Relaxed point defects in MnTc2Pd3 (P-62m)

Each is one defect in a periodic cell, named by the atoms that it adds and removes. Nearby atoms may have rearranged, and its site needn't be the most stable one. Unless it was free, the lattice is the bulk crystal's, which may come from another functional.

One Mn vacancy (Mn7Pd24Tc16, net moment 4.3 μB), relaxed in r2SCAN:
47
Lattice="9.3995 0 0 -4.6997 -8.2751 0 4.6997 0 -8.8837" pbc="T T T"
Pd 3.923 -6.911 -6.663
Pd 8.639 -6.928 -6.682
Pd 1.576 -5.51 -6.677
Pd 6.281 -5.51 -6.668
Pd 3.918 -4.135 -6.663
Pd 8.617 -4.14 -6.663
Pd 6.276 -2.765 -6.677
Pd 10.98 -2.765 -6.668
Pd 8.623 -1.365 -6.663
Pd 3.94 -1.347 -6.682
Pd 6.244 0 -6.668
Pd 10.964 0 -6.661
Tc 2.351 -6.87 -4.441
Tc 7.051 -6.87 -4.443
Tc -0.003 -5.554 -4.447
Tc 4.697 -5.554 -4.436
Mn 2.343 -4.138 -4.442
Mn 7.043 -4.138 -4.442
Tc 4.697 -2.721 -4.447
Tc 9.397 -2.721 -4.436
Tc 2.351 -1.405 -4.443
Tc 7.051 -1.405 -4.441
Mn 4.699 0 -4.444
Mn 9.399 0 -4.44
Pd -0.777 -6.911 -2.221
Pd 3.94 -6.928 -2.202
Pd 1.581 -5.51 -2.216
Pd 6.276 -5.51 -2.207
Pd -0.782 -4.135 -2.221
Pd 3.918 -4.14 -2.221
Pd 1.576 -2.765 -2.207
Pd 6.281 -2.765 -2.216
Pd 3.923 -1.365 -2.221
Pd 8.639 -1.347 -2.202
Pd 1.544 0 -2.215
Pd 6.264 0 -2.223
Tc -2.385 -6.932 0
Tc 2.404 -6.917 0
Tc -0.006 -5.557 0
Tc 4.679 -5.594 0
Mn 2.343 -4.135 0
Mn 7.042 -4.14 0
Tc -0.021 -2.682 0
Tc 4.694 -2.718 0
Tc 7.103 -1.359 0
Tc 2.314 -1.343 0
Mn 4.702 0 0
